Relaxed structures from a DFT study of a vacancy on an inner site of S in free-standing monolayer TiS3

They can include metastable forms and reference structures, such as a clean host or a free molecule. Learned potentials proposed many of the starting structures, and made any amorphous part.

A slab (S143Ti48, charge -2), relaxed in r2SCAN+rVV10:
191
Lattice="20.407 0 0 0 20.027 0 0 0 22" pbc="T T F"
S 3.413 1.473 8.135
S 16.99 1.47 8.142
S 3.407 3.515 8.141
S 17.002 3.513 8.134
S -0.001 6.491 8.136
S 6.801 6.482 8.149
S 10.204 6.482 8.15
S 3.397 8.513 8.148
S 13.606 8.518 8.15
S 17.01 8.511 8.143
S 0 11.495 8.137
S 3.404 11.49 8.143
S 6.805 11.49 8.146
S 10.204 11.49 8.146
S 13.603 11.49 8.146
S 17.003 11.487 8.147
S 0.001 13.531 8.147
S 3.403 13.526 8.144
S 6.804 13.526 8.145
S 10.203 13.526 8.146
S 13.603 13.526 8.146
S 17.004 13.524 8.14
S -0.001 16.5 8.14
S 3.399 16.503 8.147
S 6.799 18.534 8.15
S 10.203 18.534 8.15
S 13.607 18.534 8.149
S 6.803 1.475 8.16
S 10.204 1.476 8.162
S 13.603 1.475 8.162
S 20.405 1.48 8.193
S 0.002 3.52 8.223
S 6.8 3.513 8.16
S 10.203 3.513 8.161
S 13.606 3.513 8.158
S 3.397 6.476 8.157
S 13.607 6.482 8.15
S 17.009 6.475 8.16
S 0.001 8.529 8.156
S 6.799 8.518 8.151
S 10.203 8.518 8.15
S 6.801 16.498 8.151
S 10.204 16.498 8.151
S 13.608 16.498 8.152
S 17.008 16.5 8.151
S 0.001 18.537 8.156
S 3.393 18.539 8.159
S 17.013 18.537 8.155
Ti 1.75 2.491 9.624
Ti 18.656 2.494 9.623
Ti 1.703 12.508 9.647
Ti 18.705 12.508 9.648
Ti 5.11 2.494 9.661
Ti 8.504 2.495 9.666
Ti 11.902 2.495 9.666
Ti 15.296 2.496 9.661
Ti 1.698 7.502 9.652
Ti 5.102 7.499 9.658
Ti 8.503 7.501 9.657
Ti 11.904 7.501 9.657
Ti 15.305 7.5 9.658
Ti 18.709 7.504 9.652
Ti 5.105 12.508 9.651
Ti 8.504 12.508 9.653
Ti 11.903 12.508 9.653
Ti 15.303 12.508 9.651
Ti 1.698 17.51 9.654
Ti 5.102 17.516 9.658
Ti 8.503 17.515 9.657
Ti 11.904 17.516 9.657
Ti 15.305 17.517 9.659
Ti 18.708 17.512 9.654
S 1.7 10.007 10.542
S 5.101 10.002 10.545
S 8.503 10.003 10.547
S 11.904 10.003 10.547
S 15.306 10.002 10.545
S 18.707 10.008 10.542
S 1.7 15.008 10.542
S 5.101 15.013 10.545
S 8.503 15.013 10.547
S 11.904 15.013 10.547
S 15.306 15.014 10.545
S 18.707 15.009 10.542
S 5.098 0 10.552
S 15.308 0 10.552
S 1.677 0.056 10.56
S 18.729 0.059 10.56
S 1.676 4.931 10.56
S 18.73 4.935 10.56
S 5.099 4.989 10.552
S 8.502 4.994 10.554
S 11.905 4.994 10.554
S 15.308 4.99 10.551
S 8.501 20.022 10.555
S 11.905 20.022 10.555
S 3.356 2.494 11.433
S 6.786 2.494 11.435
S 10.203 2.494 11.435
S 13.621 2.494 11.434
S 17.05 2.497 11.433
S -0.001 7.525 11.42
S 3.392 7.493 11.416
S 6.8 7.497 11.422
S 10.203 7.498 11.422
S 13.606 7.498 11.422
S 17.015 7.495 11.416
S 0 12.507 11.415
S 3.401 12.507 11.415
S 6.802 12.508 11.418
S 10.204 12.508 11.42
S 13.606 12.508 11.418
S 17.006 12.509 11.416
S 0.001 17.49 11.421
S 3.392 17.522 11.416
S 6.8 17.518 11.422
S 10.204 17.518 11.422
S 13.607 17.518 11.422
S 17.016 17.523 11.417
Ti 3.393 5.005 12.317
Ti 6.797 4.993 12.319
Ti 10.204 4.994 12.32
Ti 13.611 4.994 12.319
Ti 17.013 5.007 12.318
Ti 0 5.133 12.289
Ti 0 10.016 12.312
Ti 3.4 10.005 12.308
Ti 6.802 10.003 12.311
Ti 10.204 10.003 12.313
Ti 13.605 10.003 12.311
Ti 17.007 10.005 12.308
Ti 0 14.999 12.313
Ti 3.4 15.011 12.308
Ti 6.802 15.012 12.311
Ti 10.203 15.012 12.313
Ti 13.605 15.012 12.312
Ti 17.008 15.011 12.308
Ti 0 19.887 12.287
Ti 3.392 20.01 12.318
Ti 6.796 20.023 12.319
Ti 10.203 20.022 12.32
Ti 13.61 20.023 12.319
Ti 17.014 20.011 12.318
S 1.633 1.022 13.727
S 18.776 1.019 13.731
S 1.63 3.971 13.729
S 18.774 3.969 13.725
S 5.066 1.003 13.831
S 8.493 1.009 13.83
S 11.913 1.008 13.831
S 15.34 1.003 13.831
S 5.067 3.987 13.833
S 8.494 3.98 13.83
S 11.914 3.98 13.83
S 15.34 3.988 13.832
S 5.123 6.022 13.816
S 8.507 6.016 13.818
S 11.9 6.016 13.819
S 15.284 6.023 13.818
S 1.693 8.987 13.814
S 5.094 8.987 13.819
S 8.5 8.986 13.82
S 11.907 8.986 13.82
S 15.313 8.988 13.82
S 18.713 8.984 13.81
S 1.705 11.026 13.815
S 5.102 11.023 13.813
S 8.503 11.023 13.816
S 11.905 11.023 13.817
S 15.305 11.024 13.812
S 18.703 11.022 13.82
S 1.705 13.994 13.821
S 5.102 13.992 13.813
S 8.502 13.993 13.817
S 11.904 13.993 13.817
S 15.305 13.993 13.814
S 18.702 13.991 13.817
S 1.695 16.033 13.81
S 5.094 16.028 13.819
S 8.501 16.029 13.82
S 11.907 16.029 13.821
S 15.314 16.029 13.819
S 18.713 16.029 13.814
S 5.122 18.995 13.818
S 8.506 19 13.818
S 11.899 19 13.818
S 15.284 18.995 13.818
S 1.738 6.014 13.859
S 18.672 6.011 13.866
S 1.735 19.006 13.865
S 18.669 19.003 13.859

A slab (S143Ti48, charge -2), relaxed in HSE06:
191
Lattice="20.373 0 0 0 20.0266 0 0 0 22" pbc="T T F"
S -0.001 1.481 8.213
S 3.388 1.479 8.175
S 6.783 1.481 8.181
S 10.186 1.481 8.179
S 13.589 1.481 8.181
S 16.984 1.478 8.175
S 0 3.511 8.219
S 3.387 3.51 8.176
S 6.783 3.508 8.18
S 10.186 3.508 8.179
S 13.59 3.508 8.18
S 16.986 3.51 8.175
S 0 6.495 8.157
S 3.392 6.484 8.17
S 6.79 6.486 8.168
S 10.186 6.487 8.168
S 13.583 6.486 8.168
S 16.98 6.484 8.17
S 0 8.523 8.166
S 3.393 8.512 8.165
S 6.789 8.513 8.169
S 10.186 8.513 8.169
S 13.583 8.513 8.169
S 16.979 8.512 8.165
S 0 11.496 8.159
S 3.398 11.494 8.162
S 6.793 11.494 8.164
S 10.186 11.494 8.165
S 13.58 11.494 8.165
S 16.975 11.494 8.163
S 0 13.522 8.162
S 3.397 13.521 8.162
S 6.792 13.521 8.164
S 10.186 13.521 8.165
S 13.58 13.521 8.164
S 16.976 13.521 8.161
S 0 16.496 8.162
S 3.394 16.503 8.165
S 6.789 16.502 8.169
S 10.186 16.502 8.17
S 13.583 16.502 8.169
S 16.979 16.503 8.166
S 0 18.524 8.163
S 3.392 18.531 8.17
S 6.79 18.529 8.167
S 10.187 18.529 8.168
S 13.583 18.529 8.167
S 16.981 18.531 8.17
Ti 1.708 2.494 9.651
Ti 5.087 2.494 9.667
Ti 8.486 2.495 9.669
Ti 11.886 2.495 9.669
Ti 15.285 2.495 9.668
Ti 18.665 2.494 9.651
Ti 1.696 7.506 9.654
Ti 5.092 7.5 9.66
Ti 8.488 7.501 9.661
Ti 11.884 7.501 9.661
Ti 15.28 7.5 9.66
Ti 18.676 7.507 9.654
Ti 1.699 12.508 9.652
Ti 5.095 12.508 9.655
Ti 8.49 12.508 9.658
Ti 11.883 12.508 9.658
Ti 15.277 12.508 9.655
Ti 18.674 12.508 9.652
Ti 1.696 17.508 9.654
Ti 5.093 17.516 9.66
Ti 8.489 17.515 9.661
Ti 11.884 17.515 9.661
Ti 15.28 17.516 9.66
Ti 18.677 17.509 9.654
S 1.697 10.008 10.546
S 5.093 10.002 10.549
S 15.28 10.002 10.549
S 18.675 10.008 10.546
S 1.697 15.008 10.546
S 5.093 15.013 10.549
S 15.28 15.014 10.55
S 18.676 15.008 10.546
S 1.674 0.035 10.562
S 5.087 -0.002 10.557
S 15.286 -0.001 10.557
S 18.698 0.035 10.562
S 1.674 4.954 10.562
S 5.087 4.99 10.557
S 8.487 4.994 10.558
S 11.886 4.994 10.558
S 15.286 4.991 10.557
S 18.698 4.954 10.562
S 8.488 10.002 10.552
S 11.884 10.002 10.552
S 8.489 15.013 10.552
S 11.884 15.013 10.552
S 8.487 20.022 10.558
S 11.886 20.022 10.558
S 3.353 2.495 11.432
S 6.777 2.494 11.425
S 10.186 2.494 11.422
S 13.596 2.495 11.425
S 17.02 2.495 11.433
S 0 7.527 11.41
S 3.387 7.496 11.408
S 6.789 7.497 11.414
S 10.186 7.497 11.415
S 13.584 7.497 11.414
S 16.985 7.496 11.408
S 0 12.508 11.408
S 3.395 12.508 11.408
S 6.791 12.508 11.411
S 10.186 12.508 11.412
S 13.582 12.508 11.411
S 16.977 12.508 11.408
S 0 17.488 11.41
S 3.387 17.519 11.408
S 6.789 17.518 11.414
S 10.186 17.518 11.415
S 13.584 17.518 11.414
S 16.986 17.52 11.408
Ti 3.387 5.006 12.312
Ti 6.786 4.993 12.311
Ti 10.186 4.993 12.311
Ti 13.586 4.993 12.311
Ti 16.986 5.007 12.312
Ti 0 5.125 12.272
Ti 0 10.017 12.305
Ti 3.394 10.006 12.302
Ti 6.79 10.004 12.305
Ti 10.186 10.003 12.306
Ti 13.582 10.004 12.305
Ti 16.978 10.007 12.302
Ti 0 14.999 12.305
Ti 3.394 15.009 12.301
Ti 6.79 15.012 12.305
Ti 10.186 15.012 12.306
Ti 13.583 15.012 12.305
Ti 16.979 15.009 12.302
Ti 0 19.892 12.272
Ti 3.387 20.01 12.312
Ti 6.786 20.023 12.311
Ti 10.186 20.023 12.311
Ti 13.587 20.023 12.311
Ti 16.986 20.01 12.312
S 1.633 1.013 13.705
S 18.741 1.013 13.705
S 1.632 3.976 13.705
S 18.74 3.976 13.704
S 5.062 0.996 13.811
S 8.481 1.005 13.807
S 11.892 1.005 13.807
S 15.311 0.996 13.811
S 5.062 3.993 13.811
S 8.481 3.984 13.807
S 11.892 3.984 13.807
S 15.311 3.993 13.811
S 1.731 6.007 13.842
S 5.112 6.019 13.791
S 8.492 6.011 13.794
S 11.88 6.011 13.794
S 15.26 6.02 13.792
S 18.641 6.007 13.843
S 1.692 8.991 13.788
S 5.086 8.993 13.799
S 8.486 8.991 13.8
S 11.887 8.991 13.8
S 15.287 8.993 13.799
S 18.681 8.991 13.788
S 1.701 11.019 13.799
S 5.094 11.02 13.792
S 8.488 11.018 13.795
S 11.884 11.018 13.795
S 15.278 11.02 13.792
S 18.671 11.019 13.799
S 1.702 13.997 13.799
S 5.094 13.996 13.792
S 8.489 13.997 13.795
S 11.885 13.997 13.795
S 15.279 13.996 13.792
S 18.671 13.996 13.799
S 1.692 16.025 13.788
S 5.086 16.022 13.798
S 8.486 16.024 13.8
S 11.886 16.024 13.8
S 15.287 16.023 13.798
S 18.681 16.025 13.789
S 1.731 19.009 13.842
S 5.112 18.996 13.792
S 8.493 19.005 13.794
S 11.881 19.005 13.794
S 15.261 18.997 13.792
S 18.642 19.009 13.841

A slab (S143Ti48), relaxed in r2SCAN+rVV10:
191
Lattice="20.407 0 0 0 20.027 0 0 0 22" pbc="T T F"
S 0.01 1.489 8.116
S 3.41 1.491 8.138
S 13.594 1.489 8.138
S 16.996 1.488 8.116
S 0.009 3.524 8.139
S 17 3.523 8.139
S 0.006 16.487 8.138
S 16.997 16.487 8.14
S 0.012 18.522 8.116
S 3.413 18.519 8.138
S 13.595 18.517 8.136
S 16.998 18.522 8.115
S 6.804 1.482 8.156
S 10.199 1.48 8.156
S 3.412 3.525 8.152
S 6.808 3.516 8.158
S 10.201 3.515 8.158
S 13.597 3.523 8.151
S 3.392 6.49 8.18
S 6.799 6.487 8.173
S 10.207 6.486 8.173
S 13.613 6.488 8.18
S 17.009 6.488 8.184
S 20.404 6.488 8.184
S 3.393 8.523 8.185
S 6.8 8.521 8.175
S 10.207 8.521 8.175
S 13.613 8.522 8.185
S 17.01 8.522 8.193
S 20.403 8.523 8.193
S 3.392 11.487 8.185
S 6.799 11.487 8.175
S 10.206 11.487 8.175
S 13.613 11.486 8.185
S 17.009 11.487 8.193
S 20.403 11.488 8.193
S 3.392 13.521 8.179
S 6.799 13.521 8.173
S 10.207 13.521 8.173
S 13.613 13.519 8.179
S 17.009 13.521 8.183
S 20.402 13.522 8.184
S 3.408 16.485 8.151
S 6.805 16.493 8.157
S 10.197 16.492 8.158
S 13.594 16.483 8.152
S 6.807 18.528 8.156
S 10.201 18.527 8.155
Ti 1.705 2.494 9.636
Ti 15.301 2.492 9.635
Ti 18.707 2.486 9.614
Ti 1.705 17.518 9.635
Ti 15.3 17.517 9.635
Ti 18.707 17.524 9.614
Ti 5.106 2.498 9.654
Ti 8.503 2.495 9.661
Ti 11.901 2.497 9.654
Ti 1.694 7.5 9.689
Ti 5.098 7.503 9.676
Ti 8.503 7.502 9.673
Ti 11.908 7.501 9.676
Ti 15.312 7.499 9.689
Ti 18.706 7.498 9.692
Ti 1.693 12.511 9.689
Ti 5.098 12.507 9.676
Ti 8.503 12.506 9.672
Ti 11.907 12.506 9.676
Ti 15.312 12.509 9.689
Ti 18.706 12.512 9.692
Ti 5.105 17.512 9.654
Ti 8.503 17.512 9.66
Ti 11.9 17.51 9.654
S 1.75 20.02 10.482
S 5.113 20.019 10.543
S 11.891 20.016 10.542
S 15.254 20.018 10.48
S 18.707 20.018 10.458
S 1.695 4.987 10.562
S 5.101 4.997 10.56
S 8.503 4.997 10.56
S 11.905 4.995 10.56
S 15.311 4.985 10.561
S 18.707 4.982 10.559
S 1.694 10.006 10.584
S 5.098 10.005 10.573
S 8.503 10.004 10.569
S 11.908 10.004 10.574
S 15.311 10.004 10.584
S 18.706 10.005 10.588
S 1.694 15.025 10.561
S 5.101 15.013 10.559
S 8.503 15.011 10.56
S 11.904 15.012 10.559
S 15.311 15.023 10.561
S 18.706 15.029 10.559
S 8.503 20.017 10.554
S 3.394 2.491 11.413
S 6.801 2.493 11.426
S 10.206 2.493 11.426
S 13.614 2.488 11.412
S 17.025 2.461 11.406
S 20.389 2.462 11.407
S 3.4 7.497 11.447
S 6.802 7.5 11.44
S 10.204 7.5 11.44
S 13.606 7.496 11.447
S 3.4 12.513 11.447
S 6.802 12.509 11.44
S 10.204 12.508 11.44
S 13.606 12.512 11.447
S 3.393 17.52 11.412
S 6.8 17.515 11.426
S 10.205 17.515 11.426
S 13.612 17.518 11.412
S 17.024 17.549 11.406
S 20.389 17.549 11.406
S 17.012 7.486 11.461
S 20.401 7.487 11.462
S 17.012 12.523 11.462
S 20.4 12.524 11.462
Ti 0.015 20.019 12.222
Ti 16.995 20.018 12.223
Ti 3.398 4.987 12.325
Ti 6.802 4.995 12.327
Ti 10.205 4.994 12.327
Ti 13.609 4.985 12.325
Ti 17.013 4.955 12.333
Ti 20.401 4.955 12.334
Ti 3.4 10.005 12.344
Ti 6.802 10.004 12.336
Ti 10.204 10.004 12.337
Ti 13.606 10.004 12.344
Ti 3.397 15.024 12.324
Ti 6.801 15.014 12.327
Ti 10.204 15.013 12.327
Ti 13.607 15.022 12.324
Ti 17.012 15.055 12.334
Ti 20.4 15.056 12.333
Ti 3.391 20.019 12.292
Ti 6.799 20.018 12.318
Ti 10.209 20.017 12.318
Ti 13.618 20.016 12.29
Ti 17.007 10.005 12.353
Ti 20.405 10.006 12.353
S 1.651 1.005 13.771
S 5.081 1.008 13.808
S 8.504 1.007 13.82
S 11.927 1.007 13.807
S 15.354 1.001 13.769
S 18.707 3.854 13.776
S 1.708 3.96 13.836
S 5.104 3.972 13.824
S 8.503 3.976 13.825
S 11.903 3.97 13.824
S 15.299 3.959 13.836
S 1.693 5.994 13.819
S 5.097 6.006 13.827
S 8.504 6.01 13.829
S 11.911 6.004 13.828
S 15.314 5.993 13.818
S 1.703 8.988 13.849
S 5.104 8.988 13.84
S 8.502 8.987 13.836
S 11.901 8.986 13.84
S 15.303 8.987 13.849
S 1.703 11.023 13.849
S 5.105 11.022 13.84
S 8.503 11.021 13.836
S 11.901 11.021 13.84
S 15.302 11.022 13.849
S 1.692 14.017 13.818
S 5.095 14.004 13.827
S 8.502 13.998 13.828
S 11.91 14.003 13.828
S 15.314 14.016 13.819
S 5.104 16.038 13.823
S 8.502 16.032 13.825
S 11.901 16.037 13.824
S 15.296 16.049 13.834
S 1.707 16.051 13.835
S 18.706 16.157 13.776
S 1.652 19.005 13.77
S 5.081 19.002 13.808
S 8.503 19 13.819
S 11.926 19.001 13.807
S 15.356 19.001 13.768
S 18.705 20.015 13.775
S 18.707 5.894 13.885
S 18.707 8.986 13.851
S 18.706 11.025 13.852
S 18.707 14.117 13.884

A slab (S143Ti48), relaxed in HSE06:
191
Lattice="20.373 0 0 0 20.0266 0 0 0 22" pbc="T T F"
S 0.01 1.492 8.139
S 16.967 1.492 8.138
S 0.011 18.517 8.139
S 16.968 18.517 8.138
S 3.405 1.496 8.161
S 6.794 1.486 8.18
S 10.183 1.487 8.18
S 13.572 1.496 8.16
S 0.007 3.517 8.161
S 3.404 3.52 8.175
S 6.795 3.512 8.181
S 10.182 3.512 8.181
S 13.573 3.521 8.175
S 16.971 3.517 8.161
S 3.388 6.493 8.201
S 6.789 6.492 8.196
S 10.19 6.492 8.196
S 13.59 6.493 8.201
S 16.981 6.492 8.204
S 20.37 6.492 8.204
S 3.388 8.517 8.206
S 6.788 8.517 8.198
S 10.189 8.517 8.197
S 13.59 8.518 8.206
S 16.981 8.517 8.211
S 20.37 8.517 8.211
S 3.388 11.491 8.206
S 6.789 11.492 8.197
S 10.19 11.493 8.197
S 13.59 11.492 8.206
S 16.981 11.492 8.211
S 20.37 11.492 8.211
S 3.388 13.516 8.201
S 6.788 13.517 8.196
S 10.19 13.517 8.196
S 13.59 13.516 8.201
S 16.981 13.517 8.203
S 20.37 13.516 8.203
S 0.007 16.491 8.161
S 3.404 16.488 8.175
S 6.795 16.498 8.181
S 10.182 16.498 8.181
S 13.573 16.489 8.175
S 16.97 16.492 8.161
S 3.405 18.513 8.161
S 6.794 18.523 8.18
S 10.184 18.523 8.18
S 13.573 18.513 8.16
Ti 1.702 2.492 9.645
Ti 15.275 2.493 9.644
Ti 18.675 2.485 9.623
Ti 1.702 17.516 9.644
Ti 15.276 17.517 9.644
Ti 18.675 17.524 9.623
Ti 5.097 2.498 9.664
Ti 8.489 2.497 9.67
Ti 11.881 2.499 9.663
Ti 1.692 7.499 9.695
Ti 5.09 7.502 9.684
Ti 8.489 7.503 9.681
Ti 11.888 7.503 9.684
Ti 15.287 7.499 9.695
Ti 18.676 7.498 9.696
Ti 1.692 12.51 9.695
Ti 5.09 12.507 9.684
Ti 8.489 12.507 9.681
Ti 11.888 12.507 9.684
Ti 15.287 12.51 9.694
Ti 18.676 12.511 9.696
Ti 5.097 17.511 9.663
Ti 8.489 17.513 9.67
Ti 11.881 17.511 9.663
S 1.747 20.017 10.491
S 15.229 20.018 10.491
S 18.675 20.018 10.469
S 1.692 4.985 10.57
S 5.093 4.997 10.569
S 8.489 4.998 10.57
S 11.885 4.997 10.569
S 15.286 4.986 10.57
S 18.675 4.982 10.566
S 1.693 10.004 10.59
S 5.09 10.004 10.582
S 8.489 10.005 10.578
S 11.888 10.005 10.582
S 15.286 10.005 10.59
S 18.676 10.004 10.593
S 1.692 15.023 10.57
S 5.093 15.012 10.569
S 8.489 15.012 10.57
S 11.885 15.013 10.569
S 15.286 15.024 10.57
S 18.676 15.027 10.566
S 5.103 20.018 10.553
S 8.488 20.018 10.564
S 11.873 20.018 10.553
S 3.388 2.489 11.411
S 6.789 2.494 11.424
S 10.189 2.494 11.424
S 13.59 2.49 11.41
S 16.996 2.463 11.403
S 20.354 2.463 11.403
S 3.394 7.496 11.443
S 6.791 7.5 11.438
S 10.187 7.501 11.437
S 13.584 7.497 11.443
S 3.394 12.513 11.443
S 6.791 12.509 11.438
S 10.187 12.509 11.437
S 13.584 12.513 11.443
S 3.388 17.519 11.411
S 6.789 17.515 11.424
S 10.189 17.516 11.424
S 13.59 17.52 11.41
S 16.997 17.546 11.403
S 20.354 17.545 11.403
S 16.984 7.488 11.455
S 20.368 7.488 11.455
S 16.984 12.522 11.455
S 20.368 12.521 11.455
Ti 0.015 20.018 12.219
Ti 16.964 20.019 12.221
Ti 3.392 4.986 12.324
Ti 6.79 4.996 12.326
Ti 10.188 4.996 12.325
Ti 13.586 4.986 12.323
Ti 16.985 4.957 12.33
Ti 20.366 4.957 12.33
Ti -0.001 10.004 12.348
Ti 3.394 10.004 12.341
Ti 6.791 10.005 12.334
Ti 10.187 10.005 12.334
Ti 13.584 10.005 12.34
Ti 16.98 10.005 12.347
Ti 3.392 15.023 12.323
Ti 6.79 15.014 12.326
Ti 10.188 15.014 12.325
Ti 13.586 15.024 12.323
Ti 16.985 15.052 12.33
Ti 20.366 15.052 12.33
Ti 3.385 20.018 12.292
Ti 6.787 20.018 12.317
Ti 10.192 20.018 12.317
Ti 13.594 20.018 12.292
S 1.649 1 13.754
S 5.073 1.003 13.792
S 8.489 1.004 13.804
S 11.905 1.004 13.792
S 15.328 1.001 13.755
S 18.675 3.869 13.764
S 1.703 3.963 13.82
S 5.096 3.976 13.809
S 8.489 3.981 13.81
S 11.882 3.976 13.808
S 15.275 3.963 13.819
S 1.689 5.988 13.803
S 5.087 6.001 13.812
S 8.489 6.006 13.813
S 11.891 6.001 13.812
S 15.289 5.988 13.803
S 1.7 8.992 13.831
S 5.095 8.992 13.823
S 8.489 8.992 13.82
S 11.883 8.992 13.823
S 15.278 8.992 13.83
S 18.676 8.99 13.832
S 1.7 11.017 13.83
S 5.095 11.017 13.823
S 8.489 11.017 13.82
S 11.883 11.017 13.823
S 15.278 11.018 13.83
S 18.676 11.019 13.832
S 1.689 14.021 13.803
S 5.087 14.008 13.812
S 8.489 14.004 13.813
S 11.892 14.008 13.811
S 15.289 14.022 13.803
S 1.703 16.046 13.819
S 5.096 16.033 13.809
S 8.489 16.028 13.81
S 11.882 16.033 13.808
S 15.275 16.046 13.819
S 18.676 16.139 13.764
S 1.649 19.009 13.754
S 5.073 19.006 13.792
S 8.489 19.006 13.804
S 11.905 19.006 13.792
S 15.328 19.009 13.755
S 18.675 20.016 13.768
S 18.675 5.899 13.862
S 18.675 14.11 13.862

A slab (S143Ti48, charge +2), relaxed in HSE06:
191
Lattice="20.373 0 0 0 20.0266 0 0 0 22" pbc="T T F"
S 3.444 1.479 8.144
S 16.929 1.479 8.144
S 3.445 3.51 8.144
S 16.928 3.511 8.145
S 6.803 1.481 8.195
S 10.187 1.482 8.198
S 13.57 1.482 8.195
S 6.803 3.507 8.195
S 10.186 3.507 8.198
S 13.569 3.507 8.195
S -0.001 6.51 8.208
S 3.377 6.491 8.209
S 6.783 6.493 8.186
S 10.185 6.491 8.187
S 13.588 6.494 8.186
S 16.994 6.492 8.208
S -0.001 8.533 8.183
S 3.396 8.514 8.181
S 6.791 8.516 8.191
S 10.185 8.514 8.19
S 13.58 8.517 8.19
S 16.975 8.515 8.181
S 0 11.497 8.184
S 3.399 11.496 8.185
S 6.793 11.496 8.187
S 10.187 11.496 8.187
S 13.581 11.497 8.187
S 16.975 11.497 8.185
S 0 13.519 8.184
S 3.399 13.519 8.185
S 6.793 13.519 8.187
S 10.186 13.519 8.187
S 13.58 13.519 8.187
S 16.975 13.52 8.185
S 0.001 16.482 8.184
S 3.397 16.501 8.181
S 6.793 16.499 8.191
S 10.188 16.501 8.19
S 13.582 16.5 8.191
S 16.978 16.502 8.181
S 0.001 18.505 8.207
S 3.38 18.524 8.208
S 6.786 18.522 8.186
S 10.188 18.524 8.187
S 13.589 18.523 8.187
S 16.996 18.525 8.209
S 0 1.478 8.267
S -0.001 3.51 8.264
Ti 1.829 2.495 9.582
Ti 18.543 2.495 9.583
Ti 5.143 2.494 9.678
Ti 8.503 2.494 9.683
Ti 11.87 2.495 9.683
Ti 15.23 2.495 9.678
Ti 1.7 7.537 9.672
Ti 5.101 7.507 9.674
Ti 8.491 7.503 9.673
Ti 11.88 7.504 9.673
Ti 15.27 7.508 9.673
Ti 18.671 7.538 9.672
Ti 1.703 12.508 9.665
Ti 5.1 12.507 9.67
Ti 8.491 12.508 9.671
Ti 11.882 12.508 9.671
Ti 15.274 12.508 9.67
Ti 18.671 12.508 9.665
Ti 1.702 17.478 9.672
Ti 5.103 17.507 9.674
Ti 8.493 17.512 9.673
Ti 11.882 17.512 9.673
Ti 15.272 17.508 9.674
Ti 18.673 17.479 9.672
S 5.091 0.006 10.567
S 15.284 0.007 10.567
S 1.66 0.088 10.593
S 18.715 0.088 10.593
S 1.657 4.9 10.593
S 18.713 4.901 10.593
S 5.089 4.982 10.567
S 8.487 4.991 10.572
S 11.883 4.992 10.572
S 15.282 4.984 10.567
S 1.699 10.01 10.57
S 5.093 9.999 10.57
S 8.488 10 10.57
S 11.883 10 10.57
S 15.279 10 10.569
S 18.673 10.011 10.57
S 1.7 15.005 10.57
S 5.094 15.015 10.57
S 8.49 15.015 10.57
S 11.885 15.016 10.57
S 15.28 15.016 10.57
S 18.674 15.005 10.57
S 8.489 20.024 10.572
S 11.885 20.024 10.573
S 3.344 2.494 11.433
S 6.778 2.494 11.45
S 10.186 2.495 11.45
S 13.594 2.495 11.45
S 17.029 2.496 11.433
S 3.386 7.486 11.426
S 6.788 7.493 11.433
S 10.185 7.495 11.434
S 13.583 7.494 11.433
S 16.985 7.488 11.426
S -0.001 7.554 11.442
S 0 12.508 11.428
S 3.397 12.507 11.429
S 6.792 12.507 11.431
S 10.187 12.508 11.432
S 13.581 12.508 11.431
S 16.976 12.508 11.429
S 0.001 17.462 11.442
S 3.388 17.528 11.426
S 6.79 17.522 11.433
S 10.187 17.52 11.434
S 13.585 17.523 11.434
S 16.987 17.53 11.427
Ti 3.414 5.003 12.33
Ti 6.8 4.995 12.334
Ti 10.185 4.997 12.337
Ti 13.57 4.997 12.334
Ti 16.956 5.006 12.33
Ti 20.371 5.225 12.336
Ti -0.001 10.036 12.338
Ti 3.401 10.013 12.33
Ti 6.795 10.006 12.331
Ti 10.186 10.005 12.332
Ti 13.577 10.006 12.331
Ti 16.971 10.015 12.329
Ti 0.001 14.98 12.338
Ti 3.402 15.001 12.33
Ti 6.796 15.009 12.331
Ti 10.187 15.01 12.332
Ti 13.578 15.01 12.331
Ti 16.972 15.003 12.33
Ti 0.002 19.791 12.336
Ti 3.417 20.01 12.33
Ti 6.803 20.019 12.334
Ti 10.187 20.018 12.337
Ti 13.572 20.02 12.335
Ti 16.959 20.013 12.33
S 1.633 0.981 13.75
S 18.748 0.986 13.745
S 1.625 4.004 13.746
S 5.069 0.997 13.823
S 8.484 1 13.826
S 11.891 1.001 13.826
S 15.308 0.998 13.824
S 5.065 3.991 13.823
S 8.481 3.988 13.826
S 11.889 3.989 13.826
S 15.304 3.992 13.823
S 18.74 4.009 13.75
S 5.112 6.014 13.806
S 8.491 6.012 13.813
S 11.879 6.012 13.813
S 15.258 6.016 13.806
S 1.692 9.004 13.806
S 5.087 8.996 13.815
S 8.487 8.994 13.817
S 11.886 8.995 13.817
S 15.285 8.997 13.814
S 18.68 9.005 13.806
S 1.705 11.025 13.824
S 5.096 11.018 13.813
S 8.489 11.017 13.814
S 11.883 11.018 13.814
S 15.275 11.019 13.813
S 18.667 11.026 13.824
S 1.706 13.99 13.824
S 5.098 13.996 13.813
S 8.49 13.998 13.814
S 11.884 13.998 13.814
S 15.277 13.997 13.813
S 18.668 13.991 13.824
S 1.693 16.011 13.806
S 5.088 16.019 13.814
S 8.488 16.021 13.817
S 11.886 16.021 13.817
S 15.286 16.02 13.815
S 18.681 16.012 13.806
S 5.114 19 13.806
S 8.493 19.003 13.814
S 11.882 19.004 13.814
S 15.261 19.001 13.806
S 1.75 6.025 13.856
S 18.621 6.03 13.856
S 1.751 18.987 13.856
S 18.623 18.992 13.856
